Relaxed point defects in Bi3Te2S (P-3m1)

Each is one defect in a periodic cell, named by the atoms that it adds and removes. Nearby atoms may have rearranged, and its site needn't be the most stable one. Unless it was free, the lattice is the bulk crystal's, which may come from another functional.

One interstitial Cu atom (Bi42CuS14Te28, charge +1), loosely relaxed in r2SCAN+rVV10:
85
Lattice="8.6349 7.478 0 10.7936 -3.739 0 -4.3175 0 -24.0447" pbc="T T T"
Cu -2.821 0.89 -23.575
S 6.604 -1.269 -22.756
S 2.102 -1.21 -22.761
S -0.024 2.507 -22.785
S 4.278 2.48 -22.76
S 8.611 2.48 -22.751
S 6.491 6.369 -22.752
S 12.934 2.522 -22.736
Bi -0.041 0.043 -21.499
Bi 4.144 0.044 -21.511
Bi 8.647 0.006 -21.503
Bi 6.432 3.608 -21.493
Bi 10.738 3.75 -21.522
Bi 2.109 3.774 -21.538
Bi 15.012 3.718 -21.388
Te 2.196 1.264 -19.454
Te 6.462 1.263 -19.476
Te 4.27 -2.463 -19.407
Te 8.629 -2.478 -19.394
Te 10.82 1.268 -19.428
Te 4.316 4.954 -19.422
Te 8.612 4.993 -19.445
Bi 8.612 2.52 -17.399
Bi 12.936 2.493 -17.369
Bi 6.465 6.235 -17.377
Bi 6.447 -1.272 -17.331
Bi 2.123 -1.241 -17.348
Bi -0.037 2.516 -17.328
Bi 4.311 2.498 -17.33
Te -0.028 -0.005 -15.584
Te 4.296 -0.017 -15.579
Te 8.614 0.007 -15.601
Te 2.159 3.731 -15.578
Te 6.486 3.719 -15.585
Te 10.773 3.723 -15.601
Te 15.109 3.711 -15.579
Bi 8.637 -2.474 -12.865
Bi 2.161 1.256 -12.866
Bi 6.48 1.254 -12.86
Bi 10.8 1.257 -12.863
Bi 4.33 5 -12.876
Bi 8.642 4.998 -12.869
Bi 12.961 4.998 -12.873
Bi 2.164 -1.258 -11.173
Bi 6.475 -1.26 -11.165
Bi 10.791 -1.255 -11.167
Bi 4.316 2.492 -11.175
Bi 8.635 2.49 -11.171
Bi 12.96 2.487 -11.177
Bi 6.48 6.23 -11.177
Te 0.023 -0.009 -8.45
Te 15.111 3.743 -8.465
Te 4.321 0.034 -8.449
Te 8.631 0 -8.439
Te 12.927 0.003 -8.443
Te 6.471 3.743 -8.442
Te 10.793 3.751 -8.446
Bi 8.655 -2.528 -6.703
Bi 2.157 1.226 -6.651
Bi 6.474 1.237 -6.662
Bi 10.778 1.228 -6.666
Bi 15.086 1.216 -6.704
Bi 8.641 4.96 -6.661
Bi 12.956 4.994 -6.706
Te 6.52 -1.282 -4.634
Te 10.781 -1.257 -4.624
Te 4.324 2.484 -4.612
Te 8.624 2.48 -4.585
Te 12.941 2.521 -4.625
Te 6.444 6.186 -4.612
Te 10.792 6.203 -4.629
Bi -0.084 -0.083 -2.598
Bi 4.443 -0.104 -2.581
Bi 12.959 0.101 -2.58
Bi 8.667 -0.034 -2.505
Bi 6.481 3.689 -2.5
Bi 10.787 3.728 -2.501
Bi 15.125 3.706 -2.493
S 2.201 1.232 -1.577
S 8.637 -2.533 -1.271
S 6.495 1.192 -1.278
S 10.792 1.245 -1.277
S 15.099 1.244 -1.272
S 12.969 4.946 -1.271
S 8.618 4.96 -1.274

One interstitial Cu atom (Bi42CuS14Te28, charge +3), relaxed in r2SCAN+rVV10:
85
Lattice="8.6349 7.478 0 10.7936 -3.739 0 -4.3175 0 -24.0447" pbc="T T T"
S 2.178 -1.222 -22.822
S 6.489 -1.211 -22.816
S 0.005 2.532 -22.821
S 4.341 2.52 -22.82
S 8.651 2.536 -22.82
S 12.962 2.535 -22.83
S 6.48 6.259 -22.816
Bi -0.014 0.031 -21.607
Bi 4.336 0.032 -21.601
Bi 8.628 0.043 -21.597
Bi 2.149 3.778 -21.613
Bi 6.459 3.772 -21.582
Bi 10.765 3.795 -21.614
Bi 15.089 3.753 -21.609
Te 8.671 -2.461 -19.49
Te 2.194 1.29 -19.496
Te 6.498 1.283 -19.463
Te 10.826 1.277 -19.482
Te 4.346 5.022 -19.473
Te 8.668 5.02 -19.467
Te 4.359 -2.459 -19.442
Bi 0.013 2.522 -17.568
Bi 2.174 -1.186 -17.444
Bi 6.497 -1.231 -17.426
Bi 4.331 2.511 -17.421
Bi 8.658 2.538 -17.426
Bi 12.938 2.526 -17.423
Bi 6.465 6.268 -17.432
Te 6.5 3.761 -15.652
Te 10.808 3.792 -15.656
Te 4.36 0.017 -15.648
Te 8.724 -0.005 -15.636
Te 0.017 0.069 -15.64
Te 2.125 3.73 -15.631
Te 15.116 3.749 -15.646
Cu 10.794 -1.247 -14.149
Bi 8.533 -2.548 -12.861
Bi 2.261 1.19 -12.885
Bi 10.815 1.377 -12.879
Bi 6.473 1.258 -12.848
Bi 4.332 4.997 -12.833
Bi 8.626 4.98 -12.843
Bi 12.945 4.995 -12.792
Bi 10.809 -1.247 -11.293
Bi 2.131 -1.27 -11.123
Bi 6.468 -1.216 -11.117
Bi 4.34 2.504 -11.132
Bi 8.629 2.475 -11.139
Bi 12.993 2.481 -11.111
Bi 6.502 6.204 -11.12
Te -0.024 -0.014 -8.406
Te 4.298 -0.03 -8.393
Te 8.615 -0.031 -8.406
Te 12.92 -0.032 -8.401
Te 6.451 3.708 -8.403
Te 10.767 3.711 -8.401
Te 15.082 3.708 -8.406
Bi 8.628 -2.531 -6.62
Bi 2.152 1.21 -6.61
Bi 6.476 1.206 -6.612
Bi 10.786 1.208 -6.617
Bi 15.1 1.207 -6.615
Bi 12.946 4.947 -6.616
Bi 8.63 4.955 -6.614
Te 6.442 -1.281 -4.578
Te 10.755 -1.288 -4.577
Te 4.286 2.448 -4.58
Te 12.918 2.45 -4.581
Te 8.603 2.462 -4.583
Te 6.44 6.194 -4.582
Te 10.761 6.193 -4.575
Bi 0.013 -0.037 -2.467
Bi 4.332 -0.038 -2.465
Bi 8.645 -0.038 -2.467
Bi 12.963 -0.038 -2.468
Bi 6.489 3.702 -2.47
Bi 10.804 3.699 -2.465
Bi 15.122 3.703 -2.467
S 8.62 -2.526 -1.242
S 2.137 1.208 -1.242
S 6.462 1.21 -1.239
S 10.781 1.204 -1.241
S 15.095 1.212 -1.244
S 8.618 4.944 -1.243
S 12.94 4.946 -1.243

One interstitial Cu atom (Bi42CuS14Te28, charge -1), relaxed in r2SCAN+rVV10:
85
Lattice="8.6349 7.478 0 10.7936 -3.739 0 -4.3175 0 -24.0447" pbc="T T T"
S 6.462 -0.977 -22.866
S 12.706 2.372 -22.857
S 6.715 6.101 -22.875
S 8.625 2.509 -22.791
S 2.149 -1.213 -22.73
S 0.001 2.511 -22.731
S 4.308 2.493 -22.727
Bi 15.105 3.746 -22.648
Bi 0.013 -0.003 -21.517
Bi 8.605 0.044 -21.545
Bi 4.3 0.053 -21.514
Bi 2.104 3.74 -21.517
Bi 6.49 3.742 -21.539
Bi 10.749 3.733 -21.535
Cu 15.104 3.763 -19.927
Te 4.284 -2.487 -19.472
Te 8.643 -2.462 -19.474
Te 4.321 4.982 -19.471
Te 2.155 1.25 -19.387
Te 6.476 1.245 -19.413
Te 10.791 1.252 -19.416
Te 8.614 4.995 -19.416
Bi 2.169 -1.259 -17.359
Bi 6.464 -1.25 -17.384
Bi 4.303 2.513 -17.367
Bi 8.62 2.495 -17.38
Bi 12.936 2.496 -17.374
Bi 6.46 6.237 -17.371
Bi -0.022 2.476 -17.339
Te -0.011 -0.035 -15.594
Te 4.318 -0.023 -15.606
Te 8.604 -0.021 -15.599
Te 2.144 3.73 -15.598
Te 6.469 3.741 -15.602
Te 10.787 3.701 -15.593
Te 15.097 3.716 -15.598
Bi 8.634 -2.485 -12.855
Bi 12.948 4.993 -12.857
Bi 2.163 1.252 -12.844
Bi 6.475 1.261 -12.843
Bi 10.793 1.253 -12.846
Bi 4.325 4.997 -12.839
Bi 8.639 4.994 -12.837
Bi 2.163 -1.263 -11.12
Bi 6.469 -1.26 -11.137
Bi 10.788 -1.263 -11.129
Bi 4.313 2.484 -11.12
Bi 8.632 2.48 -11.122
Bi 12.947 2.482 -11.129
Bi 6.477 6.227 -11.12
Te 0.01 0.016 -8.401
Te 4.312 0.03 -8.39
Te 8.657 -0.012 -8.394
Te 12.984 0.021 -8.359
Te 10.808 3.74 -8.351
Te 6.505 3.77 -8.387
Te 15.101 3.774 -8.361
Bi 6.495 1.241 -6.655
Bi 8.656 -2.521 -6.611
Bi 2.152 1.248 -6.6
Bi 10.816 1.166 -6.572
Bi 15.188 1.296 -6.577
Bi 8.665 4.994 -6.595
Bi 12.891 5.028 -6.557
Te 6.508 -1.251 -4.579
Te 4.323 2.468 -4.583
Te 8.626 2.497 -4.581
Te 12.96 2.485 -4.602
Te 10.776 -1.3 -4.541
Te 6.53 6.224 -4.54
Te 10.762 6.262 -4.541
Bi 4.374 -0.023 -2.506
Bi 8.646 0.023 -2.496
Bi 12.985 -0.013 -2.523
Bi 6.481 3.695 -2.494
Bi 10.828 3.709 -2.518
Bi 15.122 3.719 -2.526
Bi 0.011 -0.008 -1.751
S 15.073 1.199 -1.295
S 10.805 1.284 -1.298
S 13.007 4.929 -1.298
S 8.453 -2.387 -1.192
S 6.478 1.227 -1.238
S 2.36 1.326 -1.204
S 8.639 4.765 -1.192

One interstitial Cu atom (Bi42CuS14Te28, charge +2, atomic moments summing to 0.8 μB), relaxed in r2SCAN+rVV10:
85
Lattice="8.6349 7.478 0 10.7936 -3.739 0 -4.3175 0 -24.0447" pbc="T T T"
S 2.175 -1.22 -22.821
S 6.486 -1.209 -22.815
S 0.007 2.533 -22.82
S 4.341 2.524 -22.819
S 8.649 2.538 -22.818
S 12.964 2.538 -22.826
S 6.481 6.263 -22.816
Bi -0.007 0.036 -21.604
Bi 4.34 0.038 -21.6
Bi 8.633 0.047 -21.596
Bi 2.156 3.782 -21.609
Bi 6.468 3.777 -21.582
Bi 10.773 3.8 -21.609
Bi 15.098 3.759 -21.604
Te 4.344 -2.462 -19.455
Te 8.662 -2.463 -19.497
Te 2.186 1.288 -19.502
Te 6.49 1.279 -19.475
Te 10.817 1.272 -19.492
Te 4.342 5.02 -19.478
Te 8.658 5.016 -19.475
Bi 0.014 2.519 -17.56
Bi 2.175 -1.19 -17.444
Bi 6.497 -1.234 -17.432
Bi 4.333 2.508 -17.425
Bi 8.659 2.536 -17.428
Bi 12.94 2.525 -17.429
Bi 6.467 6.267 -17.43
Te 4.352 0.004 -15.654
Te 6.494 3.75 -15.654
Te 10.803 3.781 -15.658
Te 8.712 -0.017 -15.635
Te 0.011 0.063 -15.636
Te 2.122 3.721 -15.633
Te 15.108 3.741 -15.649
Cu 10.794 -1.247 -14.145
Bi 8.527 -2.55 -12.878
Bi 2.268 1.186 -12.896
Bi 6.474 1.259 -12.863
Bi 10.816 1.386 -12.895
Bi 8.63 4.98 -12.856
Bi 4.335 5.003 -12.848
Bi 12.948 4.997 -12.805
Bi 10.802 -1.252 -11.292
Bi 2.126 -1.279 -11.117
Bi 6.462 -1.216 -11.114
Bi 4.337 2.505 -11.134
Bi 8.62 2.472 -11.137
Bi 12.989 2.477 -11.109
Bi 6.499 6.196 -11.117
Te -0.015 -0.004 -8.399
Te 4.305 -0.02 -8.392
Te 8.626 -0.02 -8.4
Te 12.924 -0.022 -8.399
Te 6.462 3.717 -8.397
Te 10.776 3.724 -8.396
Te 15.09 3.721 -8.403
Bi 8.628 -2.527 -6.616
Bi 2.152 1.214 -6.608
Bi 6.473 1.209 -6.611
Bi 10.784 1.212 -6.616
Bi 15.099 1.212 -6.617
Bi 12.945 4.95 -6.615
Bi 8.628 4.957 -6.613
Te 6.452 -1.277 -4.566
Te 10.768 -1.283 -4.565
Te 4.298 2.454 -4.568
Te 8.613 2.465 -4.573
Te 12.929 2.452 -4.57
Te 6.446 6.195 -4.574
Te 10.77 6.194 -4.565
Bi 0.006 -0.042 -2.467
Bi 4.324 -0.042 -2.466
Bi 8.639 -0.044 -2.466
Bi 12.955 -0.042 -2.466
Bi 6.483 3.696 -2.469
Bi 10.797 3.694 -2.465
Bi 15.113 3.697 -2.469
S 8.621 -2.529 -1.241
S 2.138 1.206 -1.24
S 6.464 1.207 -1.238
S 10.782 1.204 -1.238
S 15.097 1.209 -1.242
S 8.62 4.942 -1.24
S 12.939 4.944 -1.241
